Relaxed structures from a DFT study of S in place of O at the 180° domain wall on (21-30) in wurtzite ZnO

They can include metastable forms and reference structures, such as a clean host or a free molecule. Learned potentials proposed many of the starting structures, and made any amorphous part.

The defect with the wall at one place (O107SZn108), relaxed in r2SCAN+rVV10:
216
Lattice="10.3901 0 0 0 8.5351 0 -0.0003 3.0373 28.6637" pbc="T T T"
O 2.866 0.243 0.399
O 8.055 0.248 0.397
Zn 4.894 0.261 0.408
Zn 10.082 0.263 0.417
Zn 2.299 2.047 0.776
O 0.272 2.065 0.784
O 5.459 2.071 0.765
Zn 7.487 2.054 0.769
O 2.861 5.741 1.472
Zn 4.886 5.749 1.486
O 8.051 5.743 1.472
Zn 10.074 5.752 1.498
O 0.285 7.572 1.809
Zn 2.257 7.561 1.791
O 5.479 7.572 1.805
Zn 7.451 7.564 1.79
O 2.882 2.689 2.517
Zn 4.851 2.691 2.508
O 8.073 2.69 2.513
Zn 10.043 2.692 2.517
O 0.283 4.514 2.868
Zn 2.253 4.515 2.853
O 5.477 4.515 2.865
Zn 7.447 4.516 2.854
O 2.876 8.177 3.557
Zn 4.844 8.183 3.564
O 8.07 8.178 3.558
Zn 10.039 8.184 3.567
O 0.28 1.47 3.921
Zn 2.249 1.465 3.917
O 5.474 1.471 3.917
Zn 7.442 1.466 3.916
O 2.876 5.126 4.615
Zn 4.844 5.128 4.622
O 8.07 5.126 4.616
Zn 10.039 5.129 4.623
O 0.279 6.955 4.961
Zn 2.25 6.953 4.958
O 5.473 6.955 4.961
Zn 7.444 6.954 4.958
O 2.877 2.077 5.673
Zn 4.848 2.079 5.676
O 8.07 2.078 5.673
Zn 10.041 2.08 5.676
O 0.279 3.906 6.018
Zn 2.248 3.904 6.012
O 5.473 3.907 6.019
Zn 7.441 3.905 6.014
O 2.877 7.56 6.717
Zn 4.846 7.566 6.719
O 8.071 7.561 6.718
Zn 10.041 7.566 6.717
Zn 2.248 0.848 7.067
Zn 7.442 0.849 7.069
O 0.28 0.853 7.07
O 5.474 0.854 7.075
O 2.882 4.519 7.768
Zn 4.852 4.517 7.782
O 8.075 4.519 7.771
Zn 10.045 4.518 7.778
O 0.283 6.343 8.119
Zn 2.253 6.34 8.127
O 5.478 6.344 8.123
Zn 7.448 6.342 8.13
O 2.887 1.462 8.823
Zn 4.858 1.472 8.841
O 8.077 1.464 8.828
Zn 10.048 1.473 8.831
Zn 2.291 3.283 9.143
Zn 7.483 3.287 9.15
O 0.266 3.289 9.154
O 5.458 3.292 9.165
O 2.866 6.958 9.868
Zn 4.894 6.98 9.867
O 8.055 6.963 9.873
Zn 10.083 6.98 9.861
O 0.273 8.785 10.213
Zn 2.299 8.768 10.213
O 5.461 8.787 10.234
Zn 7.489 8.774 10.223
Zn 0.302 3.914 11.01
O 2.331 3.896 11.008
Zn 5.499 3.913 11.025
O 7.525 3.9 11.013
Zn 2.903 5.701 11.375
O 4.93 5.723 11.375
Zn 8.095 5.706 11.382
O 10.122 5.72 11.363
Zn 0.306 9.41 12.067
O 2.334 9.395 12.071
Zn 5.505 9.402 12.097
O 7.527 9.398 12.082
Zn 2.937 2.678 12.4
O 4.909 2.688 12.421
Zn 8.129 2.682 12.409
O 10.102 2.691 12.403
Zn 0.345 6.338 13.103
O 2.316 6.34 13.118
Zn 5.539 6.341 13.118
O 7.508 6.338 13.127
Zn 2.946 8.166 13.448
O 10.098 8.161 13.422
O 4.915 8.166 13.474
Zn 8.128 8.167 13.465
Zn 0.353 3.314 14.156
O 2.322 3.294 14.168
Zn 5.543 3.3 14.181
O 7.511 3.301 14.174
Zn 2.944 5.12 14.527
O 4.914 5.125 14.531
Zn 8.142 5.123 14.539
O 10.112 5.131 14.52
Zn 0.352 8.79 15.151
O 2.319 8.778 15.209
Zn 5.552 8.779 15.231
O 7.516 8.777 15.229
O 10.105 2.067 15.527
Zn 2.953 2.066 15.566
O 4.922 2.07 15.581
Zn 8.132 2.073 15.575
Zn 0.325 5.747 16.289
O 2.3 5.73 16.281
Zn 5.562 5.729 16.286
O 7.53 5.733 16.302
Zn 2.953 7.55 16.6
O 4.913 7.55 16.618
O 10.104 7.593 16.557
Zn 8.129 7.573 16.661
Zn 0.347 2.674 17.269
O 2.317 2.671 17.325
Zn 5.556 2.676 17.342
O 7.522 2.672 17.342
O 10.101 4.473 17.648
Zn 2.953 4.499 17.658
O 4.914 4.502 17.672
Zn 8.127 4.508 17.723
Zn 0.437 8.305 18.221
O 2.391 8.189 18.371
Zn 5.438 8.177 18.398
O 7.408 8.185 18.38
O 10.109 10.053 18.72
Zn 2.951 10.033 18.766
O 4.913 10.028 18.771
Zn 8.132 9.973 18.752
Zn 0.43 4.86 19.424
O 2.387 5.055 19.456
Zn 5.437 5.087 19.466
O 7.408 5.062 19.463
Zn 2.87 6.938 19.827
O 4.871 6.943 19.827
Zn 7.839 6.939 19.829
S 10.091 6.94 19.835
Zn 0.319 10.506 20.54
O 2.295 10.576 20.532
Zn 5.567 10.594 20.534
O 7.535 10.575 20.528
O 10.107 3.805 20.902
Zn 2.944 3.858 20.912
O 4.907 3.872 20.908
Zn 8.134 3.889 20.862
O 2.391 7.557 21.644
Zn 5.437 7.554 21.616
O 7.406 7.56 21.636
Zn 0.438 7.609 21.841
Zn 2.953 9.411 21.965
O 4.914 9.41 21.957
Zn 8.126 9.358 21.956
O 10.1 9.407 22.038
Zn 0.321 4.503 22.637
O 2.298 4.494 22.65
Zn 5.558 4.497 22.649
O 7.528 4.507 22.631
Zn 2.95 6.299 23.046
O 4.911 6.309 23.033
Zn 8.13 6.345 22.996
O 10.103 6.315 23.104
O 2.317 9.999 23.728
Zn 5.546 9.998 23.721
O 7.515 9.998 23.718
Zn 0.345 10.037 23.779
Zn 8.139 3.294 24.05
Zn 2.947 3.294 24.063
O 4.916 3.292 24.063
O 10.105 3.32 24.087
Zn 0.345 6.947 24.845
O 2.315 6.942 24.788
Zn 5.551 6.948 24.774
O 7.517 6.945 24.771
Zn 2.95 8.768 25.121
O 4.918 8.773 25.121
Zn 8.141 8.772 25.117
O 10.111 8.78 25.151
Zn 0.344 3.914 25.845
O 2.316 3.907 25.821
Zn 5.537 3.902 25.826
O 7.507 3.905 25.812
Zn 2.947 5.725 26.199
O 4.915 5.728 26.181
Zn 8.13 5.726 26.185
O 10.098 5.723 26.228
Zn 0.342 9.398 26.915
O 2.314 9.383 26.881
Zn 5.535 9.392 26.889
O 7.507 9.386 26.879
Zn 2.909 11.205 27.197
O 4.933 11.213 27.212
Zn 8.102 11.21 27.193
O 10.127 11.216 27.223
O 2.333 6.347 27.937
Zn 5.499 6.368 27.924
O 7.524 6.351 27.929
Zn 0.303 6.37 27.957
Zn 2.903 8.158 28.276
O 4.929 8.176 28.285
Zn 8.094 8.161 28.274
O 10.122 8.177 28.3

The defect with the wall at one place (O107SZn108), relaxed in r2SCAN+rVV10:
216
Lattice="10.3901 0 0 0 8.5351 0 -0.0003 3.0373 28.6637" pbc="T T T"
O 2.861 0.247 0.381
O 8.055 0.244 0.376
Zn 4.887 0.26 0.393
Zn 10.084 0.262 0.378
Zn 7.483 2.049 0.742
O 0.264 2.067 0.73
Zn 2.291 2.054 0.749
O 5.457 2.07 0.742
O 2.86 5.745 1.45
O 8.053 5.742 1.439
Zn 10.08 5.756 1.435
Zn 4.882 5.749 1.464
O 0.285 7.573 1.77
Zn 2.258 7.565 1.776
O 5.478 7.57 1.787
Zn 7.45 7.56 1.768
O 2.879 2.685 2.494
Zn 4.849 2.687 2.486
O 8.072 2.686 2.485
Zn 10.042 2.685 2.471
O 0.29 4.507 2.789
Zn 2.259 4.514 2.833
O 5.473 4.513 2.841
Zn 7.441 4.513 2.816
O 2.877 8.182 3.541
Zn 4.845 8.182 3.549
O 8.067 8.176 3.536
Zn 10.036 8.196 3.523
O 0.277 1.477 3.887
Zn 2.246 1.47 3.906
O 5.474 1.471 3.898
Zn 7.445 1.466 3.894
Zn 10.037 5.136 4.519
O 2.873 5.122 4.596
Zn 4.837 5.125 4.598
O 8.07 5.124 4.577
O 0.285 6.948 4.894
Zn 7.436 6.947 4.933
Zn 2.257 6.954 4.942
O 5.467 6.951 4.948
O 8.089 2.076 5.648
O 2.86 2.079 5.67
Zn 4.828 2.075 5.654
Zn 10.064 2.093 5.657
O 0.286 3.939 5.925
Zn 2.26 3.918 6.028
O 5.477 3.896 5.986
Zn 7.437 3.896 5.968
Zn 10.043 7.555 6.636
O 2.868 7.553 6.709
Zn 4.834 7.557 6.709
O 8.073 7.552 6.692
O 0.29 0.818 7.015
O 5.476 0.848 7.039
Zn 7.437 0.846 7.026
Zn 2.263 0.853 7.09
Zn 9.953 4.651 7.59
O 2.981 4.531 7.747
O 8 4.535 7.739
Zn 4.951 4.523 7.765
Zn 2.259 6.319 8.119
O 0.282 6.4 8.088
O 5.477 6.374 8.138
Zn 7.44 6.379 8.134
Zn 9.96 1.206 8.79
O 2.982 1.407 8.83
Zn 4.953 1.432 8.834
O 8.005 1.402 8.823
S 0.298 3.286 9.202
Zn 2.55 3.284 9.195
O 5.517 3.289 9.195
Zn 7.52 3.284 9.194
O 2.856 6.92 9.895
Zn 4.824 6.94 9.901
O 8.096 6.923 9.899
Zn 10.071 6.851 9.908
Zn 2.256 8.77 10.229
O 0.283 8.686 10.27
Zn 7.447 8.74 10.279
O 5.483 8.754 10.275
O 2.983 3.905 11.003
Zn 4.952 3.9 10.983
O 8 3.903 11.011
Zn 9.952 3.954 11.209
Zn 2.264 5.704 11.322
O 5.476 5.756 11.324
Zn 7.437 5.757 11.331
O 0.289 5.751 11.406
O 2.861 9.388 11.998
Zn 4.831 9.379 12.016
O 8.091 9.376 12.017
Zn 10.068 9.384 12.004
Zn 7.439 2.645 12.413
Zn 2.259 2.69 12.363
O 5.478 2.655 12.4
O 0.286 2.66 12.473
O 2.874 6.344 13.084
Zn 4.842 6.344 13.088
O 8.071 6.346 13.095
Zn 10.043 6.383 13.146
Zn 2.25 8.175 13.416
O 5.472 8.174 13.43
Zn 7.441 8.175 13.43
O 0.283 8.201 13.454
O 2.87 3.291 14.138
Zn 4.837 3.294 14.14
O 8.072 3.288 14.155
Zn 10.042 3.293 14.213
O 0.276 5.125 14.519
Zn 2.246 5.119 14.484
O 5.469 5.119 14.489
Zn 7.437 5.114 14.487
O 2.88 8.786 15.179
Zn 4.849 8.784 15.192
O 8.071 8.788 15.188
Zn 10.043 8.795 15.212
O 5.471 2.075 15.549
O 0.288 2.069 15.595
Zn 2.256 2.073 15.552
Zn 7.439 2.071 15.566
O 2.878 5.733 16.246
O 8.071 5.729 16.248
Zn 4.85 5.738 16.256
Zn 10.043 5.744 16.281
O 0.258 7.562 16.59
Zn 2.283 7.557 16.561
O 5.453 7.559 16.579
Zn 7.477 7.552 16.565
O 2.861 2.698 17.296
Zn 4.886 2.714 17.291
O 8.052 2.693 17.304
Zn 10.082 2.716 17.324
Zn 2.29 4.508 17.641
Zn 7.482 4.505 17.643
O 0.262 4.523 17.667
O 5.455 4.522 17.652
Zn 0.302 8.182 18.448
O 2.329 8.168 18.428
Zn 5.49 8.18 18.438
O 7.518 8.162 18.43
Zn 2.897 9.974 18.8
O 4.925 9.989 18.796
Zn 8.085 9.966 18.807
O 10.112 9.983 18.815
Zn 0.31 5.136 19.529
O 2.333 5.128 19.503
Zn 5.497 5.133 19.517
O 7.522 5.125 19.502
Zn 2.933 6.949 19.822
Zn 8.127 6.945 19.822
O 4.904 6.955 19.836
O 10.099 6.956 19.84
Zn 0.34 10.611 20.548
O 2.31 10.609 20.544
Zn 5.532 10.611 20.538
O 7.501 10.609 20.548
Zn 2.937 3.901 20.885
O 4.906 3.899 20.895
Zn 8.13 3.9 20.884
O 10.101 3.899 20.899
Zn 0.344 7.569 21.598
O 2.313 7.563 21.589
Zn 5.539 7.567 21.595
O 7.508 7.562 21.588
Zn 2.941 9.385 21.948
O 4.909 9.391 21.948
Zn 8.134 9.385 21.948
O 10.104 9.39 21.952
O 2.313 4.511 22.647
O 7.507 4.511 22.646
Zn 0.344 4.514 22.655
Zn 5.539 4.513 22.652
Zn 2.939 6.339 22.99
O 4.91 6.34 22.992
Zn 8.133 6.338 22.989
O 10.104 6.34 22.992
Zn 0.342 10 23.707
O 2.313 9.998 23.705
Zn 5.535 9.999 23.707
O 7.506 9.997 23.704
Zn 2.942 3.29 24.045
Zn 8.135 3.289 24.043
O 10.104 3.292 24.049
O 4.91 3.292 24.05
O 2.312 6.946 24.75
O 7.507 6.945 24.748
Zn 0.342 6.951 24.748
Zn 5.537 6.951 24.75
Zn 2.941 8.77 25.101
O 4.909 8.774 25.106
Zn 8.136 8.769 25.098
O 10.104 8.773 25.102
Zn 0.338 3.903 25.809
O 2.308 3.904 25.802
Zn 5.532 3.902 25.813
O 7.502 3.904 25.799
Zn 2.936 5.727 26.16
O 4.905 5.729 26.154
Zn 8.131 5.725 26.158
O 10.101 5.728 26.151
Zn 0.336 9.393 26.863
O 2.307 9.384 26.86
Zn 5.526 9.392 26.872
O 7.497 9.383 26.855
Zn 2.901 11.207 27.181
O 4.926 11.212 27.196
Zn 8.093 11.204 27.175
O 10.118 11.21 27.186
O 2.329 6.348 27.904
O 7.518 6.344 27.899
Zn 0.302 6.365 27.892
Zn 5.49 6.364 27.898
Zn 8.086 8.154 28.244
O 10.112 8.169 28.244
Zn 2.896 8.159 28.255
O 4.924 8.171 28.264

The defect with the wall at one place (O107SZn108), relaxed in r2SCAN+rVV10:
216
Lattice="10.3901 0 0 0 8.5351 0 -0.0003 3.0373 28.6637" pbc="T T T"
O 2.866 0.248 0.388
O 8.058 0.249 0.388
Zn 4.894 0.264 0.399
Zn 10.085 0.265 0.4
O 0.268 2.071 0.751
Zn 2.296 2.053 0.756
O 5.461 2.073 0.752
Zn 7.488 2.055 0.756
O 2.862 5.742 1.458
Zn 4.887 5.748 1.474
O 8.056 5.742 1.458
Zn 10.081 5.748 1.472
O 0.288 7.57 1.786
Zn 2.26 7.562 1.776
O 5.481 7.571 1.791
Zn 7.452 7.562 1.777
O 2.882 2.691 2.498
Zn 4.851 2.693 2.494
O 8.075 2.691 2.499
Zn 10.045 2.694 2.49
O 0.285 4.515 2.848
Zn 2.255 4.517 2.84
Zn 7.449 4.517 2.841
O 5.479 4.515 2.853
O 2.879 8.18 3.54
Zn 4.846 8.184 3.549
O 8.071 8.18 3.542
Zn 10.039 8.186 3.539
O 0.281 1.472 3.894
Zn 2.251 1.466 3.9
O 5.475 1.473 3.904
Zn 7.444 1.467 3.902
O 2.878 5.126 4.602
Zn 4.847 5.129 4.611
O 8.072 5.127 4.604
Zn 10.041 5.128 4.603
O 0.282 6.956 4.928
Zn 2.252 6.955 4.939
O 5.475 6.957 4.946
Zn 7.445 6.956 4.942
Zn 10.042 2.081 5.65
O 2.879 2.077 5.657
Zn 4.85 2.079 5.664
O 8.071 2.078 5.66
O 0.282 3.904 5.996
Zn 2.251 3.903 5.999
O 5.474 3.907 6.009
Zn 7.441 3.905 6.002
O 2.878 7.564 6.697
Zn 4.846 7.571 6.702
O 8.071 7.566 6.702
Zn 10.04 7.577 6.676
O 0.282 0.859 7.049
Zn 2.251 0.852 7.056
O 5.473 0.857 7.069
Zn 7.441 0.854 7.06
O 2.882 4.51 7.76
Zn 4.853 4.51 7.776
O 8.076 4.52 7.758
Zn 10.046 4.512 7.755
O 0.289 6.339 8.059
Zn 2.257 6.337 8.101
O 5.474 6.342 8.101
Zn 7.441 6.341 8.105
O 2.887 1.467 8.815
Zn 4.861 1.479 8.838
O 8.078 1.466 8.82
Zn 10.049 1.48 8.809
Zn 2.274 3.283 9.138
O 0.253 3.297 9.15
O 5.475 3.294 9.16
Zn 7.502 3.294 9.152
O 2.875 6.951 9.841
Zn 4.905 6.982 9.847
Zn 10.052 6.988 9.771
O 8.034 6.966 9.853
O 0.279 8.77 10.171
Zn 2.309 8.757 10.197
O 5.456 8.789 10.231
Zn 7.486 8.781 10.218
Zn 0.276 3.922 11.019
O 2.305 3.891 11.007
Zn 5.527 3.91 11.024
O 7.551 3.903 11.02
Zn 2.921 5.684 11.338
O 4.934 5.715 11.346
O 10.124 5.755 11.281
Zn 8.091 5.728 11.386
Zn 0.289 9.385 12.017
O 2.321 9.375 12.06
Zn 5.517 9.39 12.101
O 7.535 9.384 12.083
O 10.089 2.648 12.371
Zn 2.942 2.657 12.366
O 4.905 2.678 12.394
Zn 8.113 2.679 12.435
Zn 0.438 6.48 12.927
O 2.39 6.357 13.089
Zn 5.436 6.35 13.113
O 7.406 6.357 13.097
O 10.101 8.216 13.448
Zn 8.124 8.143 13.472
Zn 2.941 8.202 13.483
O 4.905 8.194 13.503
Zn 0.431 3.037 14.147
O 2.387 3.223 14.174
O 7.402 3.234 14.184
Zn 5.433 3.263 14.193
Zn 2.867 5.105 14.548
O 4.869 5.117 14.547
Zn 7.84 5.108 14.547
S 10.092 5.117 14.549
Zn 0.318 8.677 15.266
O 2.292 8.744 15.254
O 7.532 8.745 15.251
Zn 5.566 8.764 15.263
Zn 2.939 2.027 15.632
O 4.904 2.043 15.63
O 10.104 1.976 15.621
Zn 8.131 2.061 15.58
Zn 5.436 5.723 16.336
O 2.387 5.725 16.363
O 7.405 5.729 16.353
Zn 0.434 5.777 16.56
Zn 8.124 7.528 16.677
Zn 2.95 7.579 16.686
O 4.911 7.578 16.68
O 10.097 7.575 16.76
Zn 0.318 2.672 17.359
O 2.295 2.663 17.372
Zn 5.557 2.666 17.373
O 7.527 2.675 17.353
Zn 8.127 4.514 17.715
Zn 2.948 4.468 17.765
O 4.909 4.478 17.752
O 10.1 4.484 17.823
O 2.316 8.171 18.447
Zn 5.545 8.168 18.441
O 7.513 8.169 18.437
Zn 0.345 8.207 18.497
Zn 2.943 10 18.792
O 4.914 9.996 18.788
Zn 8.135 10 18.777
O 10.103 10.023 18.81
O 2.314 5.116 19.507
Zn 5.548 5.116 19.494
O 7.516 5.118 19.49
Zn 0.343 5.115 19.565
Zn 2.946 6.944 19.846
O 4.916 6.943 19.841
Zn 8.138 6.947 19.841
O 10.11 6.95 19.87
Zn 5.54 10.606 20.546
O 7.51 10.605 20.541
Zn 0.347 10.617 20.565
O 2.319 10.609 20.551
Zn 2.95 3.898 20.91
O 4.918 3.898 20.902
Zn 8.133 3.897 20.896
O 10.101 3.894 20.947
Zn 0.349 7.564 21.624
O 2.32 7.559 21.604
Zn 5.542 7.559 21.599
O 7.512 7.559 21.6
Zn 8.138 9.387 21.947
Zn 2.945 9.386 21.954
O 4.915 9.386 21.952
O 10.11 9.389 21.963
Zn 0.35 4.515 22.689
O 2.32 4.513 22.663
Zn 5.542 4.512 22.658
O 7.511 4.512 22.656
Zn 2.947 6.34 23.009
O 4.917 6.34 23.006
Zn 8.138 6.339 23.005
O 10.109 6.341 23.021
Zn 0.345 9.999 23.722
O 2.317 9.996 23.713
Zn 5.542 9.996 23.712
O 7.513 9.996 23.708
Zn 2.949 3.287 24.059
O 4.916 3.289 24.059
Zn 8.14 3.289 24.053
O 10.108 3.287 24.076
O 2.318 6.948 24.765
O 7.512 6.948 24.763
Zn 0.349 6.955 24.774
Zn 5.544 6.952 24.762
Zn 2.948 8.772 25.112
O 4.916 8.776 25.116
Zn 8.141 8.773 25.109
O 10.109 8.777 25.122
Zn 0.344 3.904 25.831
O 2.314 3.905 25.812
Zn 5.538 3.902 25.82
O 7.508 3.905 25.81
Zn 2.943 5.726 26.173
O 4.912 5.728 26.165
Zn 8.136 5.726 26.171
O 10.106 5.728 26.171
Zn 0.339 9.394 26.887
O 2.311 9.385 26.87
Zn 5.534 9.393 26.882
O 7.506 9.385 26.869
Zn 2.908 11.206 27.189
O 4.932 11.213 27.204
Zn 8.1 11.207 27.188
O 10.124 11.211 27.208
O 2.332 6.348 27.913
O 7.525 6.348 27.913
Zn 0.304 6.367 27.911
Zn 5.498 6.366 27.908
Zn 2.902 8.157 28.262
O 4.929 8.173 28.274
Zn 8.094 8.158 28.261
O 10.121 8.172 28.274

The defect with the wall at one place (O107SZn108), relaxed in r2SCAN+rVV10:
216
Lattice="10.3901 0 0 0 8.5351 0 -0.0003 3.0373 28.6637" pbc="T T T"
O 2.868 0.248 0.387
O 8.059 0.248 0.391
Zn 4.895 0.262 0.399
Zn 10.087 0.264 0.401
O 0.269 2.072 0.749
O 5.463 2.072 0.748
Zn 2.297 2.053 0.752
Zn 7.49 2.055 0.755
O 2.864 5.741 1.457
Zn 4.889 5.746 1.474
O 8.058 5.741 1.461
Zn 10.083 5.748 1.475
O 0.29 7.569 1.788
Zn 2.261 7.561 1.775
O 5.484 7.569 1.79
Zn 7.455 7.561 1.78
O 2.885 2.692 2.493
Zn 4.854 2.693 2.49
O 8.078 2.692 2.498
Zn 10.047 2.696 2.487
Zn 2.258 4.516 2.841
Zn 7.453 4.518 2.847
O 0.287 4.515 2.852
O 5.483 4.514 2.853
O 2.882 8.178 3.539
Zn 4.85 8.182 3.549
O 8.074 8.178 3.547
Zn 10.042 8.184 3.542
O 0.284 1.471 3.89
Zn 2.253 1.466 3.893
O 5.479 1.471 3.897
Zn 7.447 1.467 3.899
O 2.882 5.125 4.602
Zn 4.851 5.128 4.61
O 8.076 5.126 4.611
Zn 10.045 5.129 4.609
O 0.285 6.957 4.935
Zn 2.256 6.954 4.937
O 5.48 6.956 4.946
Zn 7.451 6.956 4.951
O 2.883 2.078 5.647
Zn 10.045 2.081 5.643
Zn 4.853 2.078 5.655
O 8.075 2.08 5.656
O 0.286 3.902 6.002
Zn 2.256 3.902 6.001
O 5.479 3.904 6.008
Zn 7.448 3.905 6.014
O 2.884 7.564 6.695
Zn 4.855 7.565 6.706
O 8.075 7.568 6.713
Zn 10.046 7.576 6.688
O 0.286 0.864 7.044
Zn 2.256 0.853 7.044
O 5.479 0.857 7.058
Zn 7.447 0.861 7.059
O 2.883 4.506 7.761
Zn 4.852 4.513 7.765
O 8.078 4.511 7.771
Zn 10.047 4.51 7.757
O 0.284 6.338 8.069
Zn 2.251 6.334 8.087
O 5.486 6.339 8.102
Zn 7.452 6.338 8.111
O 2.89 1.468 8.8
Zn 4.862 1.467 8.822
O 8.08 1.475 8.817
Zn 10.05 1.481 8.8
O 0.275 3.301 9.177
Zn 2.244 3.283 9.162
O 5.497 3.291 9.162
Zn 7.468 3.302 9.197
O 2.906 6.954 9.832
Zn 10.04 6.952 9.819
O 8.069 6.941 9.886
Zn 4.874 6.968 9.861
O 0.272 8.762 10.153
Zn 2.299 8.762 10.173
O 5.472 8.781 10.21
Zn 7.5 8.777 10.201
O 2.87 3.879 10.904
Zn 4.899 3.907 10.903
O 8.057 3.94 10.946
Zn 10.087 3.959 10.932
Zn 2.378 5.708 11.225
O 0.345 5.76 11.181
O 5.404 5.732 11.271
Zn 7.436 5.739 11.294
Zn 0.275 9.389 11.993
O 2.309 9.363 12.042
Zn 5.521 9.383 12.079
O 7.541 9.383 12.067
Zn 2.915 2.624 12.403
O 10.107 2.64 12.381
O 4.931 2.657 12.409
Zn 8.079 2.672 12.454
Zn 0.413 6.493 12.974
O 2.43 6.346 13.088
Zn 5.358 6.347 13.137
O 7.378 6.377 13.142
O 10.095 8.227 13.443
Zn 8.116 8.142 13.466
Zn 2.929 8.196 13.472
O 4.893 8.204 13.493
Zn 0.42 3.035 14.142
O 2.376 3.219 14.179
O 7.4 3.24 14.189
Zn 5.431 3.257 14.189
Zn 2.857 5.101 14.546
Zn 7.826 5.119 14.548
S 10.078 5.112 14.548
O 4.857 5.104 14.558
O 2.284 8.745 15.246
O 7.528 8.754 15.249
Zn 0.311 8.688 15.265
Zn 5.562 8.767 15.253
Zn 2.938 2.022 15.638
O 4.9 2.043 15.633
O 10.1 1.983 15.627
Zn 8.127 2.065 15.588
Zn 5.433 5.723 16.341
O 2.377 5.724 16.362
O 7.4 5.732 16.362
Zn 0.426 5.782 16.558
Zn 8.116 7.533 16.672
Zn 2.944 7.579 16.678
O 4.905 7.579 16.672
O 10.09 7.58 16.754
Zn 0.315 2.675 17.363
O 2.292 2.663 17.374
Zn 5.551 2.667 17.374
O 7.521 2.679 17.358
Zn 8.123 4.517 17.72
Zn 2.942 4.47 17.765
O 4.903 4.479 17.756
O 10.096 4.489 17.822
O 2.312 8.171 18.442
Zn 5.54 8.169 18.435
O 7.508 8.171 18.436
Zn 0.341 8.208 18.493
Zn 2.94 9.999 18.792
O 4.91 9.996 18.789
Zn 8.13 10.001 18.779
O 10.099 10.024 18.811
O 2.31 5.117 19.507
Zn 5.545 5.117 19.496
O 7.512 5.12 19.494
Zn 0.339 5.118 19.565
Zn 2.942 6.946 19.842
O 4.912 6.945 19.838
Zn 8.134 6.95 19.839
O 10.106 6.953 19.867
Zn 5.537 10.606 20.546
O 7.506 10.607 20.543
Zn 0.344 10.618 20.566
O 2.316 10.609 20.551
Zn 2.947 3.898 20.91
O 4.914 3.899 20.902
Zn 8.13 3.898 20.899
O 10.098 3.895 20.946
Zn 0.346 7.566 21.622
O 2.317 7.56 21.601
Zn 5.539 7.56 21.596
O 7.509 7.561 21.6
Zn 8.136 9.388 21.948
Zn 2.943 9.386 21.954
O 4.913 9.386 21.953
O 10.107 9.39 21.964
Zn 0.348 4.516 22.689
O 2.317 4.513 22.663
Zn 5.54 4.512 22.658
O 7.509 4.513 22.658
Zn 2.945 6.341 23.007
O 4.915 6.341 23.004
Zn 8.136 6.34 23.004
O 10.107 6.342 23.02
Zn 0.344 9.999 23.722
O 2.316 9.997 23.713
Zn 5.54 9.997 23.712
O 7.511 9.997 23.71
Zn 2.947 3.287 24.058
O 4.915 3.29 24.059
Zn 8.139 3.289 24.055
O 10.107 3.288 24.076
O 2.317 6.949 24.763
O 7.511 6.948 24.763
Zn 0.348 6.956 24.772
Zn 5.543 6.953 24.76
Zn 2.947 8.772 25.112
O 4.915 8.776 25.116
Zn 8.14 8.773 25.11
O 10.109 8.777 25.123
Zn 0.343 3.904 25.832
O 2.314 3.905 25.812
Zn 5.538 3.902 25.82
O 7.508 3.905 25.812
Zn 2.943 5.727 26.17
O 4.912 5.729 26.163
Zn 8.136 5.727 26.17
O 10.105 5.729 26.17
Zn 0.339 9.394 26.888
O 2.311 9.385 26.87
Zn 5.535 9.392 26.882
O 7.506 9.385 26.871
Zn 2.909 11.206 27.188
O 4.933 11.212 27.203
Zn 8.1 11.207 27.19
O 10.125 11.212 27.209
O 2.332 6.349 27.911
O 7.526 6.349 27.912
Zn 0.304 6.368 27.909
Zn 5.5 6.366 27.905
Zn 2.903 8.157 28.262
O 4.93 8.172 28.273
Zn 8.095 8.158 28.264
O 10.122 8.172 28.276
